Relaxed structures from a DFT study of the CsCl-type RhAl(110) / C11b WSi2(110) junction

They can include metastable forms and reference structures, such as a clean host or a free molecule. Learned potentials proposed many of the starting structures, and made any amorphous part.

The stack (54 Al, 54 Rh, 80 Si and 40 W atoms), relaxed in r2SCAN under constraints:
228
Lattice="8.9824 0 0 0.5511 15.5734 0 0 0 33" pbc="T T F"
Al 4.491 0 6.5
Rh 6.966 0.708 6.5
Al 0.458 1.416 6.5
Rh 2.933 2.124 6.5
Al 5.408 2.832 6.5
Rh 7.883 3.539 6.5
Al 1.375 4.247 6.5
Rh 3.85 4.955 6.5
Al 6.325 5.663 6.5
Rh 8.8 6.371 6.5
Al 2.292 7.079 6.5
Rh 4.767 7.787 6.5
Al 7.242 8.495 6.5
Rh 0.734 9.202 6.5
Al 3.209 9.91 6.5
Rh 5.684 10.618 6.5
Al 8.158 11.326 6.5
Rh 1.651 12.034 6.5
Al 4.126 12.742 6.5
Rh 6.6 13.45 6.5
Al 9.075 14.158 6.5
Rh 2.568 14.866 6.5
Rh 0 0 8.597
Al 2.475 0.708 8.597
Rh 4.95 1.416 8.597
Al 7.424 2.124 8.597
Rh 0.917 2.832 8.597
Al 3.392 3.539 8.597
Rh 5.866 4.247 8.597
Al 8.341 4.955 8.597
Rh 1.834 5.663 8.597
Al 4.308 6.371 8.597
Rh 6.783 7.079 8.597
Al 0.276 7.787 8.597
Rh 2.75 8.495 8.597
Al 5.225 9.202 8.597
Rh 7.7 9.91 8.597
Al 1.192 10.618 8.597
Rh 3.667 11.326 8.597
Al 6.142 12.034 8.597
Rh 8.617 12.742 8.597
Al 2.109 13.45 8.597
Rh 4.584 14.158 8.597
Al 7.059 14.866 8.597
Rh 6.953 0.703 10.682
Al 0.453 1.411 10.663
Rh 2.94 2.124 10.668
Al 5.408 2.84 10.682
Rh 7.881 3.54 10.687
Al 1.39 4.253 10.68
Rh 3.86 4.968 10.684
Al 6.338 5.692 10.691
Rh 8.832 6.373 10.681
Al 2.3 7.084 10.693
Rh 4.766 7.799 10.693
Al 7.244 8.498 10.676
Rh 0.725 9.191 10.694
Al 3.204 9.904 10.672
Rh 5.684 10.618 10.68
Al 8.147 11.318 10.699
Rh 1.642 12.03 10.7
Al 4.123 12.726 10.67
Rh 6.59 13.456 10.693
Al 9.063 14.159 10.671
Rh 2.552 14.854 10.682
Al 5.035 15.562 10.681
Al 2.463 0.688 12.741
Rh 4.929 1.405 12.748
Rh 0.937 2.812 12.714
Al 8.372 4.989 12.747
Rh 6.814 7.098 12.746
Rh 8.946 0.012 12.764
Al 7.395 2.077 12.773
Al 3.427 3.567 12.796
Rh 5.87 4.284 12.753
Rh 1.893 5.664 12.788
Al 4.334 6.427 12.834
Rh 2.698 8.535 12.772
Al 5.258 9.232 12.834
Rh 7.678 9.907 12.761
Al 1.164 10.592 12.812
Rh 3.666 11.297 12.76
Al 6.155 12.046 12.824
Rh 8.626 12.772 12.773
Al 2.094 13.375 12.834
Rh 4.589 14.107 12.756
Al 9.233 7.766 12.908
Al 7.043 14.868 12.873
Rh 7.911 3.494 14.69
Al 8.242 11.294 14.676
Rh 2.916 2.054 14.803
Al 5.379 2.945 14.838
Al 1.529 4.107 14.825
Rh 4.642 7.95 14.831
Al 3.986 12.637 14.838
Rh 2.62 14.817 14.755
Al 5.029 15.471 14.822
Al 0.395 1.326 14.893
Al 6.409 5.877 14.861
Al 2.252 7.157 14.891
Al 3.045 9.965 14.857
Al 9.195 14.172 14.877
Rh 4.036 5.075 15.038
Rh 8.934 6.054 14.985
Rh 5.642 10.742 15.02
Rh 6.748 0.866 15.065
Rh 6.808 13.421 15.08
Rh 9.194 9.002 15.187
Si 3.087 0.708 16.967
Si 3.391 8.44 17.044
Si 3.522 13.749 17.037
Si 7.77 5.934 17.122
Si 7.793 8.41 17.053
Si 5.642 9.649 17.125
Si 1.278 9.895 17.077
Si 5.724 12.386 17.108
Si 7.598 0.644 17.248
W 7.631 3.228 17.176
Si 5.415 4.563 17.17
Si 0.951 4.702 17.204
Si 3.202 5.889 17.184
W 3.487 11.098 17.221
W 7.949 11.098 17.193
Si 1.248 12.398 17.196
Si 8.058 13.722 17.18
Si 5.341 1.918 17.264
Si 0.919 2.03 17.295
W 3.137 3.314 17.26
W 5.547 7.119 17.283
W 1.072 7.243 17.323
W 1.335 14.968 17.279
W 5.862 14.994 17.315
Si 4.461 7.841 19.446
Si 4.551 10.433 19.422
Si 9.039 10.431 19.406
Si 2.373 11.745 19.448
Si 6.846 11.725 19.418
Si 2.449 14.331 19.443
Si 4.168 0.043 19.454
Si 8.681 0.048 19.498
W 1.972 1.348 19.497
W 6.472 1.355 19.51
Si 4.246 2.649 19.471
Si 8.744 2.656 19.471
Si 6.573 3.94 19.451
Si 2.079 3.956 19.467
W 4.371 5.242 19.485
W 8.85 5.244 19.486
Si 6.66 6.546 19.467
Si 2.168 6.569 19.484
Si 8.951 7.862 19.453
W 6.754 9.139 19.476
W 2.268 9.162 19.477
W 4.647 13.028 19.479
W 9.134 13.03 19.479
Si 6.924 14.317 19.478
Si 0.888 1.997 21.733
Si 5.376 2 21.743
Si 0.965 4.599 21.74
Si 5.461 4.599 21.735
Si 3.273 5.896 21.744
Si 7.764 5.895 21.742
Si 3.353 8.497 21.733
Si 7.844 8.496 21.732
Si 1.166 9.788 21.72
Si 5.66 9.789 21.722
W 7.942 11.087 21.749
Si 1.244 12.379 21.731
Si 5.735 12.381 21.721
Si 3.551 13.675 21.731
Si 8.04 13.673 21.745
Si 3.075 0.702 21.753
Si 7.567 0.703 21.755
W 3.172 3.301 21.758
W 7.664 3.301 21.763
W 1.064 7.191 21.756
W 5.555 7.192 21.754
W 3.451 11.084 21.751
W 1.345 14.974 21.76
W 5.834 14.981 21.755
Si 4.192 0.051 24.018
Si 8.684 0.051 24.018
W 1.983 1.352 24.018
W 6.474 1.352 24.018
Si 4.265 2.653 24.018
Si 8.756 2.653 24.018
Si 2.085 3.944 24.018
Si 6.576 3.944 24.018
W 4.366 5.245 24.018
W 8.858 5.245 24.018
Si 2.157 6.547 24.018
Si 6.648 6.547 24.018
Si 4.468 7.838 24.018
Si 8.959 7.838 24.018
W 2.258 9.139 24.018
W 6.75 9.139 24.018
Si 4.54 10.44 24.018
Si 9.031 10.44 24.018
Si 2.36 11.731 24.018
Si 6.851 11.731 24.018
W 4.642 13.032 24.018
W 9.133 13.032 24.018
Si 2.432 14.333 24.018
Si 6.923 14.333 24.018
Si 3.073 0.706 26.295
Si 7.564 0.706 26.295
Si 0.893 1.998 26.295
Si 5.384 1.998 26.295
W 3.175 3.299 26.295
W 7.666 3.299 26.295
Si 0.965 4.6 26.295
Si 5.456 4.6 26.295
Si 3.276 5.891 26.295
Si 7.768 5.891 26.295
W 1.067 7.192 26.295
W 5.558 7.192 26.295
Si 3.348 8.493 26.295
Si 7.84 8.493 26.295
Si 1.169 9.784 26.295
Si 5.66 9.784 26.295
W 3.45 11.086 26.295
W 7.941 11.086 26.295
Si 1.241 12.387 26.295
Si 5.732 12.387 26.295
Si 3.552 13.678 26.295
Si 8.043 13.678 26.295
W 1.342 14.979 26.295
W 5.834 14.979 26.295

The stack (55 Al, 55 Rh, 78 Si and 39 W atoms), relaxed in r2SCAN under constraints:
227
Lattice="8.9824 0 0 0.5511 15.5734 0 0 0 33" pbc="T T F"
Al 4.491 0 6.5
Rh 6.966 0.708 6.5
Al 0.458 1.416 6.5
Rh 2.933 2.124 6.5
Al 5.408 2.832 6.5
Rh 7.883 3.539 6.5
Al 1.375 4.247 6.5
Rh 3.85 4.955 6.5
Al 6.325 5.663 6.5
Rh 8.8 6.371 6.5
Al 2.292 7.079 6.5
Rh 4.767 7.787 6.5
Al 7.242 8.495 6.5
Rh 0.734 9.202 6.5
Al 3.209 9.91 6.5
Rh 5.684 10.618 6.5
Al 8.158 11.326 6.5
Rh 1.651 12.034 6.5
Al 4.126 12.742 6.5
Rh 6.6 13.45 6.5
Al 9.075 14.158 6.5
Rh 2.568 14.866 6.5
Rh 0 0 8.597
Al 2.475 0.708 8.597
Rh 4.95 1.416 8.597
Al 7.424 2.124 8.597
Rh 0.917 2.832 8.597
Al 3.392 3.539 8.597
Rh 5.866 4.247 8.597
Al 8.341 4.955 8.597
Rh 1.834 5.663 8.597
Al 4.308 6.371 8.597
Rh 6.783 7.079 8.597
Al 0.276 7.787 8.597
Rh 2.75 8.495 8.597
Al 5.225 9.202 8.597
Rh 7.7 9.91 8.597
Al 1.192 10.618 8.597
Rh 3.667 11.326 8.597
Al 6.142 12.034 8.597
Rh 8.617 12.742 8.597
Al 2.109 13.45 8.597
Rh 4.584 14.158 8.597
Al 7.059 14.866 8.597
Al 4.488 0.005 10.68
Rh 6.956 0.724 10.667
Al 0.477 1.428 10.687
Rh 2.95 2.117 10.71
Al 5.413 2.833 10.671
Rh 7.899 3.535 10.683
Al 1.395 4.225 10.688
Rh 3.858 4.939 10.689
Al 6.327 5.662 10.667
Rh 8.814 6.365 10.68
Al 2.287 7.052 10.676
Rh 4.747 7.784 10.689
Al 7.231 8.497 10.667
Rh 0.717 9.203 10.697
Al 3.197 9.911 10.675
Rh 5.675 10.62 10.69
Al 8.162 11.325 10.672
Rh 1.664 12.035 10.702
Al 4.125 12.749 10.675
Rh 6.609 13.453 10.694
Al 9.087 14.173 10.671
Rh 2.566 14.876 10.706
Al 8.371 4.952 12.749
Rh 6.766 7.085 12.732
Rh 2.686 8.473 12.748
Rh 0.018 0.024 12.756
Rh 4.979 1.429 12.772
Al 7.478 2.126 12.793
Rh 0.97 2.823 12.797
Rh 5.893 4.241 12.753
Rh 1.871 5.615 12.797
Al 4.302 6.317 12.8
Al 9.218 7.765 12.796
Al 5.19 9.191 12.787
Rh 7.649 9.925 12.774
Al 1.18 10.627 12.813
Rh 3.685 11.323 12.783
Al 6.15 12.022 12.783
Rh 8.669 12.747 12.751
Rh 4.582 14.164 12.766
Al 7.097 14.903 12.766
Al 2.487 0.688 12.909
Al 3.414 3.53 12.87
Al 2.146 13.497 12.853
Rh 6.686 13.478 14.742
Al 4.619 0.018 14.807
Rh 8.003 3.544 14.836
Al 6.306 5.701 14.822
Rh 8.714 6.318 14.815
Al 2.19 7.024 14.835
Rh 4.616 7.752 14.794
Al 3.119 9.817 14.767
Al 8.169 11.406 14.814
Al 9.144 14.186 14.796
Rh 7.068 0.758 14.949
Al 5.507 2.825 14.853
Al 7.125 8.492 14.865
Rh 0.576 9.225 14.884
Rh 1.741 12.021 14.925
Al 4.254 12.703 14.866
Al 0.552 1.399 14.989
Rh 2.986 2.047 14.996
Al 1.447 4.242 15.086
Rh 3.996 4.84 15.1
Rh 5.593 10.576 15.057
Rh 2.895 14.768 15.289
Si 7.739 5.212 16.991
Si 3.227 7.948 17.019
Si 7.766 13.134 16.974
Si 2.657 0.728 17.108
Si 5.441 9.158 17.088
Si 7.307 0.074 17.249
Si 5.065 1.394 17.155
W 7.29 2.675 17.175
Si 5.289 4.129 17.193
Si 3.025 5.349 17.205
W 5.389 6.621 17.243
W 0.92 6.72 17.231
Si 1.031 9.255 17.236
W 7.728 10.446 17.203
W 3.241 10.577 17.231
Si 0.943 11.804 17.18
Si 5.556 11.889 17.155
Si 3.243 13.129 17.209
W 1.061 14.372 17.248
W 5.55 14.428 17.206
Si 7.64 7.823 17.305
Si 8.55 2.11 19.295
W 6.178 0.775 19.446
Si 3.965 2.114 19.354
Si 1.835 3.364 19.402
Si 6.347 3.371 19.428
W 4.128 4.672 19.435
Si 1.928 5.958 19.405
Si 6.458 5.969 19.411
Si 4.245 7.277 19.411
Si 4.331 9.877 19.421
Si 8.808 9.864 19.447
Si 2.125 11.187 19.444
Si 6.616 11.168 19.422
Si 2.183 13.784 19.436
Si 6.676 13.761 19.406
Si 4.457 15.08 19.392
Si 8.983 15.092 19.429
W 1.73 0.788 19.497
W 8.634 4.689 19.459
Si 8.761 7.268 19.46
W 2.058 8.597 19.479
W 6.528 8.586 19.481
W 4.405 12.472 19.456
W 8.884 12.458 19.465
Si 2.835 0.151 21.689
Si 7.32 0.153 21.695
Si 5.126 1.438 21.687
Si 0.633 1.451 21.702
W 2.933 2.743 21.732
W 7.424 2.733 21.719
Si 0.733 4.027 21.685
Si 5.222 4.024 21.707
Si 3.032 5.324 21.703
Si 7.539 5.318 21.684
W 0.839 6.629 21.732
W 5.322 6.617 21.714
Si 3.125 7.924 21.709
Si 7.611 7.921 21.708
Si 0.938 9.223 21.709
Si 5.422 9.219 21.715
W 3.219 10.526 21.727
W 7.707 10.525 21.727
Si 1.004 11.828 21.704
Si 5.5 11.824 21.704
Si 3.311 13.125 21.705
Si 7.799 13.124 21.704
W 1.098 14.421 21.725
W 5.595 14.417 21.723
W 1.746 0.789 23.984
W 6.237 0.789 23.984
Si 4.028 2.09 23.984
Si 8.519 2.09 23.984
Si 1.848 3.381 23.984
Si 6.339 3.381 23.984
W 4.129 4.682 23.984
W 8.621 4.682 23.984
Si 1.92 5.983 23.984
Si 6.411 5.983 23.984
Si 4.231 7.275 23.984
Si 8.722 7.275 23.984
W 2.021 8.576 23.984
W 6.513 8.576 23.984
Si 4.303 9.877 23.984
Si 8.794 9.877 23.984
Si 2.123 11.168 23.984
Si 6.614 11.168 23.984
W 4.405 12.469 23.984
W 8.896 12.469 23.984
Si 2.195 13.77 23.984
Si 6.686 13.77 23.984
Si 4.507 15.061 23.984
Si 8.998 15.061 23.984
Si 2.836 0.143 26.262
Si 7.327 0.143 26.262
Si 0.656 1.435 26.262
Si 5.147 1.435 26.262
W 2.938 2.736 26.262
W 7.429 2.736 26.262
Si 0.728 4.037 26.262
Si 5.219 4.037 26.262
Si 3.039 5.328 26.262
Si 7.531 5.328 26.262
W 0.83 6.629 26.262
W 5.321 6.629 26.262
Si 3.111 7.93 26.262
Si 7.603 7.93 26.262
Si 0.932 9.221 26.262
Si 5.423 9.221 26.262
W 3.213 10.522 26.262
W 7.704 10.522 26.262
Si 1.004 11.823 26.262
Si 5.495 11.823 26.262
Si 3.315 13.115 26.262
Si 7.806 13.115 26.262
W 1.105 14.416 26.262
W 5.597 14.416 26.262

One of the parted halves (55 Al and 55 Rh atoms), relaxed in r2SCAN with the first 44 atoms held:
110
Lattice="8.9824 0 0 0.5511 15.5734 0 0 0 33" pbc="T T F"
Al 4.491 0 6.5
Rh 6.966 0.708 6.5
Al 0.458 1.416 6.5
Rh 2.933 2.124 6.5
Al 5.408 2.832 6.5
Rh 7.883 3.539 6.5
Al 1.375 4.247 6.5
Rh 3.85 4.955 6.5
Al 6.325 5.663 6.5
Rh 8.8 6.371 6.5
Al 2.292 7.079 6.5
Rh 4.767 7.787 6.5
Al 7.242 8.495 6.5
Rh 0.734 9.202 6.5
Al 3.209 9.91 6.5
Rh 5.684 10.618 6.5
Al 8.158 11.326 6.5
Rh 1.651 12.034 6.5
Al 4.126 12.742 6.5
Rh 6.6 13.45 6.5
Al 9.075 14.158 6.5
Rh 2.568 14.866 6.5
Rh 0 0 8.597
Al 2.475 0.708 8.597
Rh 4.95 1.416 8.597
Al 7.424 2.124 8.597
Rh 0.917 2.832 8.597
Al 3.392 3.539 8.597
Rh 5.866 4.247 8.597
Al 8.341 4.955 8.597
Rh 1.834 5.663 8.597
Al 4.308 6.371 8.597
Rh 6.783 7.079 8.597
Al 0.276 7.787 8.597
Rh 2.75 8.495 8.597
Al 5.225 9.202 8.597
Rh 7.7 9.91 8.597
Al 1.192 10.618 8.597
Rh 3.667 11.326 8.597
Al 6.142 12.034 8.597
Rh 8.617 12.742 8.597
Al 2.109 13.45 8.597
Rh 4.584 14.158 8.597
Al 7.059 14.866 8.597
Al 4.491 0 10.687
Rh 6.966 0.708 10.681
Al 0.459 1.416 10.687
Rh 2.933 2.124 10.681
Al 5.408 2.831 10.687
Rh 7.883 3.539 10.681
Al 1.375 4.247 10.687
Rh 3.85 4.955 10.681
Al 6.325 5.663 10.687
Rh 8.8 6.371 10.681
Al 2.292 7.079 10.687
Rh 4.767 7.787 10.681
Al 7.242 8.494 10.687
Rh 0.734 9.202 10.681
Al 3.209 9.91 10.687
Rh 5.684 10.618 10.681
Al 8.158 11.326 10.687
Rh 1.651 12.034 10.681
Al 4.126 12.742 10.687
Rh 6.6 13.45 10.681
Al 9.075 14.158 10.687
Rh 2.568 14.866 10.681
Rh 0.001 0 12.742
Rh 4.95 1.416 12.742
Rh 0.917 2.832 12.742
Rh 5.867 4.247 12.742
Rh 1.834 5.663 12.742
Rh 6.783 7.078 12.742
Rh 2.75 8.494 12.742
Rh 7.7 9.91 12.742
Rh 3.667 11.326 12.742
Rh 8.617 12.742 12.742
Rh 4.584 14.158 12.742
Al 2.475 0.708 12.806
Al 7.425 2.124 12.806
Al 3.392 3.539 12.806
Al 8.342 4.955 12.806
Al 4.309 6.371 12.806
Al 0.276 7.786 12.807
Al 5.225 9.202 12.806
Al 1.192 10.618 12.806
Al 6.142 12.034 12.806
Al 2.109 13.45 12.806
Al 7.059 14.865 12.806
Rh 6.967 0.708 14.784
Rh 2.934 2.124 14.784
Rh 7.884 3.539 14.784
Rh 3.85 4.955 14.785
Rh 8.8 6.371 14.785
Rh 4.767 7.787 14.784
Rh 0.734 9.202 14.785
Rh 5.684 10.618 14.784
Rh 1.651 12.034 14.784
Rh 6.6 13.45 14.784
Rh 2.568 14.866 14.784
Al 4.492 0 14.941
Al 0.459 1.416 14.941
Al 5.409 2.831 14.941
Al 1.376 4.247 14.941
Al 6.325 5.663 14.941
Al 2.292 7.078 14.941
Al 7.242 8.494 14.941
Al 3.209 9.91 14.941
Al 8.158 11.326 14.941
Al 4.126 12.742 14.941
Al 9.076 14.157 14.941

One of the parted halves (80 Si and 40 W atoms), relaxed in r2SCAN with the first 48 atoms held:
120
Lattice="8.9824 0 0 0.5511 15.5734 0 0 0 33" pbc="T T F"
W 4.219 0.891 24.051
W 8.71 0.891 24.051
Si 2.01 2.192 24.051
Si 6.501 2.192 24.051
Si 4.321 3.483 24.051
Si 8.812 3.483 24.051
W 2.111 4.784 24.051
W 6.603 4.784 24.051
Si 4.393 6.085 24.051
Si 8.884 6.085 24.051
Si 2.213 7.377 24.051
Si 6.704 7.377 24.051
W 4.495 8.678 24.051
W 8.986 8.678 24.051
Si 2.285 9.979 24.051
Si 6.776 9.979 24.051
Si 4.597 11.27 24.051
Si 9.088 11.27 24.051
W 2.387 12.571 24.051
W 6.878 12.571 24.051
Si 4.669 13.872 24.051
Si 9.16 13.872 24.051
Si 2.489 15.163 24.051
Si 6.98 15.163 24.051
Si 0.818 0.245 26.328
Si 5.309 0.245 26.328
Si 3.129 1.537 26.328
Si 7.62 1.537 26.328
W 0.92 2.838 26.328
W 5.411 2.838 26.328
Si 3.201 4.139 26.328
Si 7.693 4.139 26.328
Si 1.021 5.43 26.328
Si 5.513 5.43 26.328
W 3.303 6.731 26.328
W 7.794 6.731 26.328
Si 1.094 8.032 26.328
Si 5.585 8.032 26.328
Si 3.405 9.323 26.328
Si 7.896 9.323 26.328
W 1.195 10.624 26.328
W 5.686 10.624 26.328
Si 3.477 11.925 26.328
Si 7.968 11.925 26.328
Si 1.297 13.217 26.328
Si 5.788 13.217 26.328
W 3.579 14.518 26.328
W 8.07 14.518 26.328
Si 0.779 0.251 17.178
Si 5.27 0.251 17.178
Si 3.171 1.526 17.178
Si 7.662 1.527 17.177
Si 3.163 4.144 17.178
Si 7.654 4.145 17.176
Si 1.063 5.42 17.178
Si 5.554 5.42 17.177
Si 1.055 8.038 17.177
Si 5.546 8.038 17.178
Si 3.446 9.313 17.178
Si 7.937 9.314 17.177
Si 3.437 11.93 17.177
Si 7.928 11.931 17.178
Si 1.338 13.207 17.177
Si 5.829 13.207 17.178
W 0.921 2.836 17.333
W 5.412 2.834 17.332
W 3.305 6.729 17.332
W 7.796 6.729 17.332
W 1.196 10.622 17.332
W 5.686 10.622 17.331
W 3.58 14.515 17.332
W 8.071 14.515 17.331
W 4.221 0.889 19.529
W 8.712 0.889 19.528
Si 2.012 2.189 19.477
Si 6.503 2.189 19.477
Si 4.321 3.482 19.477
Si 8.812 3.482 19.477
W 2.113 4.783 19.528
W 6.604 4.783 19.528
Si 4.395 6.083 19.477
Si 8.886 6.083 19.477
Si 2.213 7.376 19.477
Si 6.704 7.376 19.477
W 4.496 8.676 19.529
W 8.987 8.676 19.528
Si 2.287 9.976 19.477
Si 6.778 9.976 19.476
Si 4.596 11.269 19.477
Si 9.087 11.269 19.477
W 2.388 12.569 19.528
W 6.879 12.569 19.528
Si 4.671 13.869 19.477
Si 9.162 13.869 19.477
Si 2.489 15.162 19.477
Si 6.98 15.163 19.477
Si 0.826 0.241 21.771
Si 5.317 0.241 21.771
Si 3.123 1.539 21.771
Si 7.614 1.539 21.77
W 0.92 2.837 21.787
W 5.412 2.837 21.787
Si 3.209 4.134 21.771
Si 7.7 4.134 21.771
Si 1.015 5.433 21.771
Si 5.506 5.433 21.77
W 3.304 6.73 21.787
W 7.795 6.73 21.787
Si 1.101 8.028 21.77
Si 5.592 8.028 21.77
Si 3.398 9.326 21.771
Si 7.889 9.326 21.77
W 1.196 10.624 21.787
W 5.687 10.624 21.787
Si 3.484 11.921 21.771
Si 7.976 11.921 21.771
Si 1.29 13.219 21.771
Si 5.782 13.219 21.77
W 3.579 14.517 21.787
W 8.07 14.517 21.787
